Relaxed structures from a DFT study of F on Se's site at the coherent twin boundary on (111) in ZnSe (F-43m)

They can include metastable forms and reference structures, such as a clean host or a free molecule. Learned potentials proposed many of the starting structures, and made any amorphous part.

A guest at one site (FSe119Zn120, charge +1), relaxed in r2SCAN:
240
Lattice="12.0207 -6.9402 0 0 13.8803 0 0 0 32.7394" pbc="T T T"
Zn 3.997 -0.001 0
Zn 1.997 3.462 0
Zn 5.989 3.458 0.012
Se 8.008 -0.009 2.444
Se 12.012 -0.007 2.44
Se 9.999 3.458 2.437
Se 3.996 6.939 2.444
Se 7.994 6.93 2.437
Se 6 10.406 2.44
Se 10.017 -3.486 2.46
Se 3.992 -0.005 2.472
Se 5.969 3.446 2.487
Se 1.992 3.46 2.472
Se 12.007 6.932 2.457
Se 1.99 10.418 2.46
Zn 6.006 -1.166 3.25
Zn 10.012 -1.166 3.249
Zn 12.006 2.307 3.242
Zn 1.994 5.784 3.25
Zn 9.994 5.77 3.235
Zn 8 9.244 3.242
Zn 3.996 9.253 3.249
Zn 12.017 -4.644 3.277
Zn 3.964 2.289 3.327
Zn 7.998 2.304 3.251
Zn 5.994 5.775 3.25
Zn 1.987 12.729 3.278
Se 6.01 -1.161 5.714
Se 10.013 -1.169 5.714
Se 7.998 2.304 5.716
Se 12.002 2.295 5.704
Se 2 5.785 5.714
Se 5.994 5.774 5.715
Se 9.989 5.767 5.695
Se 7.989 9.247 5.704
Se 3.994 9.256 5.714
Se 11.992 -4.64 5.767
Se 3.918 2.262 5.837
Se 1.978 12.707 5.768
Zn 4.016 -2.319 6.528
Zn 8.012 -2.325 6.528
Zn 10.004 1.143 6.529
Zn 5.997 1.153 6.511
Zn 0 4.638 6.529
Zn 3.997 4.617 6.511
Zn 7.996 4.616 6.53
Zn 11.974 4.597 6.511
Zn 1.992 8.101 6.528
Zn 5.992 8.092 6.529
Zn 9.968 8.07 6.512
Zn 1.889 1.092 6.63
F 1.541 0.894 8.815
Se 8.029 -2.31 8.992
Se 3.967 -2.216 8.987
Se 6.061 1.13 8.988
Se 10.06 1.127 8.992
Se 0.064 4.542 8.988
Se 7.993 4.614 8.996
Se 11.981 4.639 8.972
Se 4.009 4.684 8.988
Se 2.014 8.108 8.992
Se 6.006 8.148 8.992
Se 10.008 8.057 8.972
Zn 1.913 -1.087 9.727
Zn 0.024 2.193 9.721
Zn 8.031 -4.615 9.822
Zn 6.024 -1.183 9.85
Zn 10.062 -1.201 9.814
Zn 8.083 2.299 9.827
Zn 1.986 5.808 9.849
Zn 6.033 5.849 9.827
Zn 9.98 5.763 9.835
Zn 0.019 9.262 9.822
Zn 3.992 9.313 9.814
Zn 4.492 2.593 10.001
Se 2.017 -1.083 12.177
Se 0.071 2.288 12.174
Se 8.047 -4.623 12.264
Se 6.046 -1.156 12.28
Se 10.057 -1.157 12.257
Se 4.032 2.328 12.31
Se 8.039 2.317 12.272
Se 2.022 5.813 12.279
Se 6.027 5.803 12.272
Se 10.03 5.79 12.274
Se 0.02 9.28 12.264
Se 4.027 9.287 12.258
Zn 10.074 -3.481 13.048
Zn 2.023 10.463 13.049
Zn 6.044 -3.472 13.102
Zn 0.014 0.009 13.092
Zn 4.04 -0.021 13.086
Zn 8.056 0.002 13.097
Zn 2.001 3.507 13.085
Zn 6.063 3.5 13.13
Zn 10.038 3.482 13.106
Zn 0.016 6.969 13.102
Zn 4.029 6.975 13.097
Zn 8.035 6.951 13.106
Se 6.034 -3.464 15.542
Se 10.056 -3.47 15.502
Se 0.02 0.011 15.528
Se 4.023 0.01 15.525
Se 8.039 0.004 15.538
Se 2.02 3.479 15.525
Se 10.035 3.48 15.547
Se 0.018 6.957 15.542
Se 4.023 6.96 15.538
Se 8.032 6.95 15.547
Se 2.023 10.443 15.502
Se 6.032 3.482 15.558
Zn 10.038 -5.771 16.361
Zn 4.027 -2.305 16.36
Zn 8.05 -2.316 16.35
Zn 2.02 1.166 16.36
Zn 6.032 1.158 16.362
Zn 10.035 1.168 16.374
Zn 0.018 4.639 16.36
Zn 4.019 4.645 16.361
Zn 8.039 4.641 16.38
Zn 2.02 8.129 16.351
Zn 6.029 8.106 16.374
Zn 0.021 11.578 16.361
Se 10.034 -5.775 18.807
Se 4.022 -2.305 18.805
Se 8.035 -2.311 18.799
Se 2.019 1.165 18.804
Se 6.024 1.161 18.807
Se 10.031 1.164 18.817
Se 0.015 4.635 18.805
Se 4.018 4.636 18.807
Se 8.028 4.635 18.821
Se 2.017 8.113 18.799
Se 6.024 8.104 18.817
Se 0.016 11.577 18.807
Zn 8.03 -4.62 19.635
Zn 6.029 -1.154 19.627
Zn 10.032 -1.152 19.634
Zn 2.019 -1.148 19.633
Zn 0.015 2.322 19.633
Zn 4.021 2.321 19.632
Zn 8.025 2.319 19.638
Zn 2.015 5.798 19.627
Zn 6.021 5.791 19.638
Zn 10.034 5.793 19.636
Zn 0.014 9.264 19.635
Zn 4.019 9.263 19.635
Se 8.023 -4.623 22.083
Se 2.013 -1.151 22.081
Se 6.021 -1.154 22.078
Se 10.026 -1.153 22.083
Se 0.01 2.318 22.081
Se 4.015 2.318 22.08
Se 8.021 2.317 22.086
Se 2.011 5.79 22.078
Se 6.017 5.788 22.086
Se 10.027 5.789 22.084
Se 0.009 9.259 22.083
Se 4.015 9.259 22.083
Zn 6.019 -3.466 22.908
Zn 10.027 -3.467 22.909
Zn 0.009 0.005 22.911
Zn 4.017 0.004 22.907
Zn 8.022 0.002 22.91
Zn 2.012 3.477 22.907
Zn 6.017 3.474 22.911
Zn 10.024 3.475 22.91
Zn 0.008 6.945 22.908
Zn 4.013 6.946 22.91
Zn 8.022 6.944 22.91
Zn 2.011 10.416 22.909
Se 6.014 -3.468 25.367
Se 10.021 -3.47 25.367
Se 0.002 0.001 25.369
Se 4.011 0.001 25.367
Se 8.017 0 25.368
Se 2.007 3.472 25.367
Se 6.012 3.471 25.369
Se 10.019 3.471 25.368
Se 0.004 6.942 25.367
Se 4.009 6.943 25.368
Se 8.016 6.941 25.368
Se 2.006 10.413 25.367
Zn 8.017 -4.626 26.185
Zn 2.006 -1.154 26.187
Zn 6.013 -1.156 26.189
Zn 10.021 -1.157 26.185
Zn 0.004 2.314 26.187
Zn 4.009 2.314 26.188
Zn 8.015 2.314 26.187
Zn 2.006 5.785 26.189
Zn 6.011 5.784 26.187
Zn 10.018 5.784 26.189
Zn 0.002 9.255 26.185
Zn 4.009 9.257 26.185
Se 12.019 -4.63 28.644
Se 6.009 -1.158 28.646
Se 10.018 -1.161 28.642
Se 4.004 2.311 28.645
Se 8.009 2.31 28.643
Se 12.018 2.313 28.641
Se 2.002 5.783 28.646
Se 6.005 5.781 28.643
Se 10.01 5.779 28.647
Se 4.004 9.256 28.642
Se 8.012 9.251 28.641
Se 2 12.723 28.644
Zn 10.014 1.153 29.45
Zn 6.006 8.096 29.45
Zn 4.003 -2.312 29.458
Zn 8.014 -2.317 29.455
Zn 2.001 1.155 29.459
Zn 6.005 1.155 29.461
Zn -0.001 4.623 29.458
Zn 4.003 4.623 29.461
Zn 8.004 4.621 29.461
Zn 12.017 4.626 29.455
Zn 2.001 8.098 29.455
Zn 10.015 8.094 29.455
Se 8.013 -2.321 31.917
Se 12.018 -2.322 31.921
Se 10.01 1.15 31.909
Se 1.996 1.152 31.923
Se 6 1.151 31.925
Se 3.997 4.621 31.925
Se 7.992 4.614 31.924
Se 12.01 4.624 31.917
Se 1.996 8.1 31.917
Se 6.001 8.094 31.909
Se 10.01 8.089 31.917
Se 3.998 11.568 31.921
Zn 10.016 -3.48 32.731
Zn 8.008 -0.007 32.721
Zn 12.015 -0.004 32.717
Zn 10.004 3.463 32.715
Zn 3.998 6.939 32.721
Zn 8.001 6.933 32.715
Zn 12.013 6.936 32.728
Zn 1.994 10.414 32.731
Zn 6.003 10.407 32.717

A guest at one site (FSe119Zn120, charge +1), relaxed in r2SCAN:
240
Lattice="12.0207 -6.9402 0 0 13.8803 0 0 0 32.7394" pbc="T T T"
Zn 10.027 -3.494 -0.002
Zn 6.001 3.446 -0.002
Se 8.021 -0.023 2.437
Se 10.014 3.449 2.436
Se 0.001 6.916 2.436
Se 4.006 6.916 2.436
Se 8.007 6.917 2.437
Se 2.004 10.387 2.435
Se 6.014 10.389 2.436
Se 10.039 -3.507 2.468
Se 4.007 -0.022 2.452
Se 2.004 3.443 2.466
Se 5.989 3.433 2.468
Se 0 13.858 2.452
Zn 6.018 -1.179 3.239
Zn 10.021 -1.183 3.242
Zn 8.013 2.291 3.241
Zn 12.019 2.29 3.234
Zn 2.004 5.765 3.245
Zn 6.007 5.757 3.242
Zn 10.01 5.761 3.239
Zn 4.009 9.231 3.234
Zn 8.015 9.231 3.241
Zn 2.004 12.698 3.242
Zn 0.022 2.274 3.301
Zn 3.986 2.274 3.301
Se 6.022 -1.174 5.702
Se 10.022 -1.187 5.708
Se 8.017 2.293 5.706
Se 12.015 2.28 5.696
Se 2.004 5.764 5.713
Se 6.006 5.753 5.708
Se 10.006 5.766 5.702
Se 4.013 9.22 5.696
Se 8.011 9.234 5.706
Se 2.004 12.648 5.709
Se 0.05 2.252 5.794
Se 3.957 2.252 5.794
Zn 8.017 -2.335 6.523
Zn 6.015 1.142 6.496
Zn 10.018 1.129 6.517
Zn 0.003 4.596 6.498
Zn 4.004 4.596 6.498
Zn 8.011 4.606 6.523
Zn 11.995 4.586 6.503
Zn 2.004 8.084 6.518
Zn 6.01 8.069 6.517
Zn 10.013 8.083 6.496
Zn 4.034 11.526 6.503
Zn 2.004 1.006 6.643
F 2.004 0.646 8.629
Se 4.019 -2.288 8.963
Se 8.028 -2.311 8.991
Se 6.046 1.125 8.979
Se 10.036 1.175 8.983
Se 8 4.629 8.991
Se 0.017 4.662 8.98
Se 3.99 4.662 8.98
Se 12.009 4.652 8.963
Se 2.004 8.109 8.985
Se 5.993 8.115 8.983
Se 9.982 8.065 8.979
Zn 2.004 -1.092 9.645
Zn 6.021 -1.189 9.84
Zn 10.007 -1.118 9.822
Zn 8.047 2.32 9.822
Zn 6.021 5.822 9.822
Zn 10.007 5.751 9.84
Zn 0.014 9.282 9.814
Zn 3.993 9.282 9.814
Zn 7.981 9.26 9.822
Zn 2.004 5.826 9.862
Zn 11.603 -4.394 9.972
Zn 4.425 2.546 9.972
Se 2.004 -1.078 12.129
Se 8.018 -4.612 12.269
Se 6.02 -1.146 12.274
Se 10.023 -1.136 12.269
Se 0.01 2.329 12.298
Se 3.997 2.329 12.298
Se 8.01 2.328 12.269
Se 2.004 5.832 12.287
Se 6.005 5.805 12.269
Se 10.008 5.794 12.274
Se 0.001 9.29 12.257
Se 4.007 9.29 12.257
Zn 2.004 10.484 13.034
Zn 6.014 -3.459 13.103
Zn 9.999 -3.438 13.123
Zn 4.003 -0.02 13.08
Zn 8.019 0.018 13.104
Zn 12.01 0.046 13.105
Zn 2.004 3.541 13.105
Zn 6.029 3.502 13.123
Zn 10.014 3.482 13.103
Zn 4.018 6.986 13.105
Zn 8.009 6.958 13.104
Zn 0.004 13.86 13.08
Se 6.011 -3.455 15.544
Se 0.005 0.015 15.52
Se 4.002 0.015 15.52
Se 8.015 0.015 15.544
Se 2.004 3.488 15.54
Se 10.016 3.485 15.544
Se -0.001 6.966 15.543
Se 4.008 6.966 15.543
Se 8.013 6.955 15.544
Se 2.004 10.451 15.492
Se 10.019 -3.452 15.553
Se 6.009 3.488 15.553
Zn 2.004 8.139 16.348
Zn 10.021 -5.774 16.363
Zn 4.003 -2.298 16.359
Zn 8.01 -2.297 16.375
Zn 2.003 1.169 16.361
Zn 6.007 1.166 16.363
Zn 10.014 1.174 16.376
Zn 8.018 4.643 16.375
Zn 0.002 4.653 16.371
Zn 4.005 4.653 16.371
Zn 6.013 8.115 16.376
Zn 0.004 11.582 16.359
Se 10.021 -5.774 18.808
Se 4.005 -2.301 18.804
Se 8.014 -2.303 18.817
Se 2.003 1.168 18.804
Se 6.007 1.166 18.808
Se 10.016 1.168 18.817
Se 0.002 4.641 18.813
Se 4.005 4.641 18.813
Se 8.014 4.637 18.817
Se 2.003 8.118 18.797
Se 6.011 8.108 18.817
Se 0.002 11.579 18.804
Zn 8.017 -4.619 19.637
Zn 2.003 -1.146 19.632
Zn 6.008 -1.147 19.635
Zn 10.017 -1.146 19.639
Zn 0.002 2.325 19.634
Zn 4.005 2.325 19.634
Zn 8.01 2.322 19.637
Zn 2.003 5.805 19.63
Zn 6.01 5.794 19.639
Zn 10.02 5.793 19.635
Zn 0.001 9.267 19.634
Zn 4.006 9.267 19.634
Se 8.016 -4.624 22.084
Se 2.003 -1.151 22.08
Se 6.009 -1.153 22.082
Se 10.018 -1.153 22.086
Se 0.001 2.318 22.081
Se 4.006 2.318 22.081
Se 8.012 2.316 22.084
Se 2.003 5.791 22.079
Se 6.01 5.787 22.086
Se 10.018 5.788 22.082
Se 0 9.259 22.081
Se 4.006 9.259 22.081
Zn 6.011 -3.467 22.908
Zn 10.019 -3.467 22.91
Zn 0 0.004 22.909
Zn 4.006 0.004 22.909
Zn 8.013 0.002 22.91
Zn 2.003 3.477 22.906
Zn 6.009 3.473 22.91
Zn 10.017 3.473 22.908
Zn 0 6.945 22.909
Zn 4.006 6.945 22.909
Zn 8.014 6.943 22.91
Zn 2.003 10.416 22.908
Se 10.018 -3.474 25.367
Se 4.008 -0.004 25.367
Se 8.014 -0.004 25.367
Se 2.003 3.467 25.364
Se 6.009 3.466 25.367
Se 10.016 3.467 25.365
Se 0.001 6.937 25.366
Se 4.006 6.937 25.366
Se 8.013 6.936 25.367
Se 2.003 10.409 25.364
Se 6.011 10.407 25.365
Se -0.001 13.877 25.367
Zn 6.011 -1.161 26.187
Zn 10.019 -1.161 26.185
Zn 0.001 2.31 26.185
Zn 4.006 2.31 26.185
Zn 8.013 2.31 26.184
Zn 2.004 5.779 26.185
Zn 6.009 5.779 26.185
Zn 10.016 5.779 26.187
Zn 8.014 9.25 26.184
Zn 0 9.251 26.183
Zn 4.007 9.251 26.183
Zn 2.003 12.721 26.185
Se 6.014 -1.168 28.642
Se 10.02 -1.168 28.64
Se 0 2.302 28.64
Se 4.007 2.302 28.64
Se 8.013 2.303 28.639
Se 2.003 5.772 28.641
Se 6.008 5.772 28.64
Se 10.014 5.772 28.642
Se 0 9.245 28.637
Se 4.007 9.245 28.637
Se 8.015 9.243 28.639
Se 2.003 12.714 28.64
Zn 10.018 1.146 29.447
Zn 2.004 8.087 29.447
Zn 6.009 8.086 29.447
Zn 8.019 -2.326 29.456
Zn 2.004 1.146 29.455
Zn 6.01 1.146 29.453
Zn 0.001 4.613 29.456
Zn 4.006 4.613 29.456
Zn 8.009 4.614 29.456
Zn 10.017 8.086 29.453
Zn -0.001 11.558 29.451
Zn 4.008 11.558 29.451
Se 8.025 -2.335 31.917
Se 2.004 1.14 31.916
Se 6.011 1.138 31.914
Se 10.019 1.14 31.906
Se 0.003 4.605 31.917
Se 4.004 4.605 31.917
Se 8.003 4.605 31.917
Se 12.019 4.613 31.911
Se 2.004 8.081 31.905
Se 6.009 8.08 31.906
Se 10.017 8.078 31.914
Se 4.008 11.553 31.911
Zn 4.008 -0.015 32.725
Zn 8.018 -0.019 32.714
Zn 2.004 3.448 32.735
Zn 10.015 3.454 32.713
Zn 0.002 6.922 32.713
Zn 4.006 6.922 32.713
Zn 8.01 6.921 32.714
Zn 2.004 10.394 32.712
Zn 6.013 10.394 32.713
Zn 0 13.865 32.725

A guest at one site (FSe119Zn120, charge +1), relaxed in r2SCAN:
240
Lattice="12.0207 -6.9402 0 0 13.8803 0 0 0 32.7394" pbc="T T T"
Se 10.013 -3.468 2.441
Se 0.005 -0.003 2.447
Se 4.012 -0.003 2.439
Se 8.02 -0.001 2.432
Se 2.009 3.467 2.447
Se 6.025 3.473 2.433
Se 10.023 3.467 2.439
Se 0.005 6.942 2.443
Se 4.012 6.937 2.439
Se 8.014 6.935 2.443
Se 2.008 10.396 2.433
Se 6.014 10.405 2.432
Zn 12.011 -4.621 3.225
Zn 6.022 -1.164 3.231
Zn 10.022 -1.152 3.246
Zn 4.03 2.318 3.219
Zn 8.022 2.308 3.247
Zn 2.009 5.788 3.243
Zn 10.017 5.777 3.243
Zn 4.016 9.249 3.247
Zn 8.012 9.247 3.246
Zn 2.011 12.701 3.219
Zn 6.01 5.781 3.256
Zn 0.002 9.255 3.256
Se 12.002 -4.616 5.724
Se 6.034 -1.17 5.693
Se 10.019 -1.15 5.711
Se 4.056 2.326 5.71
Se 8.019 2.309 5.709
Se 2.01 5.796 5.71
Se 6.002 5.772 5.721
Se 10.009 5.772 5.71
Se 8.009 9.249 5.711
Se 0.006 9.266 5.721
Se 4.014 9.251 5.709
Se 2.017 12.674 5.71
Zn 2.027 1.143 6.042
Zn 4.061 -2.327 6.538
Zn 8.029 -2.322 6.54
Zn 6.05 1.117 6.538
Zn 10.025 1.165 6.539
Zn 8.004 4.615 6.541
Zn 0.007 4.66 6.509
Zn 2.009 8.111 6.541
Zn 6.007 8.086 6.539
Zn 9.992 8.074 6.509
Zn 3.992 4.647 6.561
Zn 11.996 4.629 6.561
Se 4.037 -2.301 8.989
Se 8.043 -2.33 8.999
Se 6.014 1.124 8.989
Se 10.038 1.203 8.999
Se 3.957 4.499 9.012
Se 8.016 4.625 8.999
Se 0.016 4.664 8.981
Se 2.006 8.096 8.999
Se 5.981 8.056 8.998
Se 9.993 8.064 8.981
Se 0.086 11.673 9.012
F 2.478 0.883 9.344
Zn 6.049 -1.179 9.832
Zn 10.013 -1.104 9.824
Zn 2.127 -1.04 9.839
Zn 3.967 2.148 9.839
Zn 8.005 2.315 9.827
Zn 5.971 5.722 9.82
Zn 10.032 5.746 9.848
Zn 2.043 5.789 9.848
Zn 7.966 9.231 9.824
Zn 0.034 9.318 9.82
Zn 4.001 9.26 9.827
Zn 11.601 -4.384 9.992
Se 6.012 -1.158 12.277
Se 10.019 -1.152 12.269
Se 2.012 -1.127 12.27
Se 0.005 2.31 12.31
Se 3.986 2.291 12.27
Se 8.006 2.309 12.27
Se 2.001 5.798 12.281
Se 5.994 5.774 12.265
Se 10.004 5.778 12.281
Se 8.01 9.249 12.269
Se 0 9.272 12.265
Se 4.007 9.262 12.27
Zn 6.009 -3.468 13.105
Zn 9.993 -3.456 13.124
Zn 4.016 -0.005 13.133
Zn 8.011 0 13.105
Zn 12.015 0.019 13.098
Zn 2.026 3.498 13.108
Zn 5.999 3.462 13.088
Zn 10.008 3.461 13.105
Zn 7.994 6.935 13.098
Zn 12.007 6.907 13.108
Zn 4.01 6.952 13.105
Zn 2.005 10.424 13.088
Se 12.018 -6.937 15.545
Se 8.014 0.002 15.547
Se 12.019 0.007 15.541
Se 1.999 3.471 15.545
Se 6.001 3.467 15.534
Se 10.013 3.47 15.546
Se 4.005 6.944 15.546
Se 8.007 6.938 15.541
Se 2.001 10.419 15.534
Se 6.009 10.409 15.547
Se 10.012 -3.467 15.555
Se 4.01 -0.002 15.565
Zn 8.005 -2.309 16.377
Zn 12.019 -2.304 16.369
Zn 2.003 1.157 16.373
Zn 6.014 1.161 16.376
Zn 10.016 1.158 16.374
Zn 4.006 4.63 16.369
Zn 8.005 4.624 16.365
Zn 12.018 4.626 16.369
Zn 2.002 8.106 16.365
Zn 6.008 8.097 16.374
Zn 10.008 8.093 16.369
Zn 4.005 11.562 16.376
Se 8.012 -2.312 18.82
Se 12.019 -2.311 18.814
Se 2.001 1.158 18.817
Se 6.01 1.159 18.82
Se 10.016 1.158 18.818
Se 4.005 4.628 18.814
Se 8.01 4.626 18.811
Se 12.019 4.628 18.814
Se 2.002 8.1 18.811
Se 6.009 8.097 18.818
Se 10.014 8.097 18.814
Se 4.005 11.566 18.82
Zn 8.012 -4.627 19.638
Zn 12.017 -4.625 19.635
Zn 2.001 -1.156 19.637
Zn 6.008 -1.156 19.64
Zn 10.016 -1.155 19.638
Zn 4.005 2.315 19.637
Zn 8.014 2.315 19.639
Zn 2.002 5.787 19.634
Zn 6.009 5.783 19.637
Zn 10.014 5.783 19.634
Zn 0 9.255 19.637
Zn 4.005 9.252 19.639
Se 8.013 -4.627 22.086
Se 12.019 -4.626 22.084
Se 2.002 -1.156 22.086
Se 6.009 -1.156 22.088
Se 10.017 -1.157 22.086
Se 4.006 2.314 22.086
Se 8.014 2.314 22.087
Se 2.003 5.784 22.083
Se 6.01 5.783 22.085
Se 10.016 5.783 22.083
Se 0 9.254 22.085
Se 4.006 9.253 22.087
Zn 12.019 -6.94 22.907
Zn 6.01 -3.471 22.909
Zn 10.017 -3.47 22.909
Zn 4.006 0 22.909
Zn 8.014 0 22.909
Zn 2.002 3.471 22.907
Zn 6.01 3.47 22.909
Zn 10.017 3.471 22.908
Zn 0 6.941 22.908
Zn 4.006 6.939 22.908
Zn 8.013 6.939 22.908
Zn 2.003 10.411 22.909
Se 6.011 -3.471 25.367
Se 10.018 -3.471 25.367
Se 0 0 25.366
Se 4.007 -0.001 25.367
Se 8.015 -0.001 25.367
Se 2.003 3.469 25.366
Se 6.011 3.469 25.367
Se 10.018 3.47 25.367
Se 0.001 6.94 25.367
Se 4.007 6.939 25.367
Se 8.014 6.939 25.367
Se 2.004 10.41 25.367
Zn 8.015 -4.628 26.182
Zn 2.004 -1.157 26.182
Zn 6.011 -1.157 26.181
Zn 10.019 -1.157 26.182
Zn 0.001 2.313 26.183
Zn 4.007 2.313 26.182
Zn 8.015 2.313 26.181
Zn 2.004 5.782 26.182
Zn 6.011 5.782 26.182
Zn 10.018 5.783 26.182
Zn 0.001 9.254 26.181
Zn 4.008 9.253 26.181
Se 8.016 -4.629 28.638
Se 2.005 -1.157 28.638
Se 6.013 -1.158 28.637
Se 10.02 -1.158 28.638
Se 0.001 2.312 28.64
Se 4.008 2.312 28.638
Se 8.016 2.312 28.637
Se 2.005 5.782 28.638
Se 6.012 5.781 28.638
Se 10.019 5.783 28.638
Se 0.003 9.253 28.638
Se 4.009 9.252 28.637
Zn 10.019 -5.785 29.449
Zn 4.009 -2.315 29.445
Zn 8.017 -2.315 29.445
Zn 2.005 1.156 29.447
Zn 6.012 1.155 29.445
Zn 10.02 1.156 29.445
Zn 0.002 4.626 29.449
Zn 4.008 4.625 29.447
Zn 8.016 4.626 29.446
Zn 2.006 8.095 29.445
Zn 6.013 8.094 29.445
Zn 0.002 11.567 29.447
Se 10.02 -5.786 31.912
Se 4.01 -2.315 31.906
Se 8.017 -2.315 31.906
Se 2.006 1.155 31.91
Se 6.014 1.154 31.906
Se 10.022 1.155 31.906
Se 0.003 4.626 31.912
Se 4.009 4.624 31.909
Se 8.019 4.625 31.907
Se 2.007 8.093 31.906
Se 6.014 8.093 31.906
Se 0.003 11.566 31.909
Zn 10.02 -3.472 32.712
Zn 0.003 -0.002 32.716
Zn 4.01 -0.002 32.71
Zn 8.019 -0.001 32.709
Zn 2.006 3.468 32.716
Zn 6.016 3.469 32.707
Zn 10.021 3.467 32.714
Zn 0.003 6.941 32.717
Zn 4.011 6.938 32.714
Zn 8.015 6.937 32.717
Zn 2.007 10.406 32.707
Zn 6.014 10.406 32.709
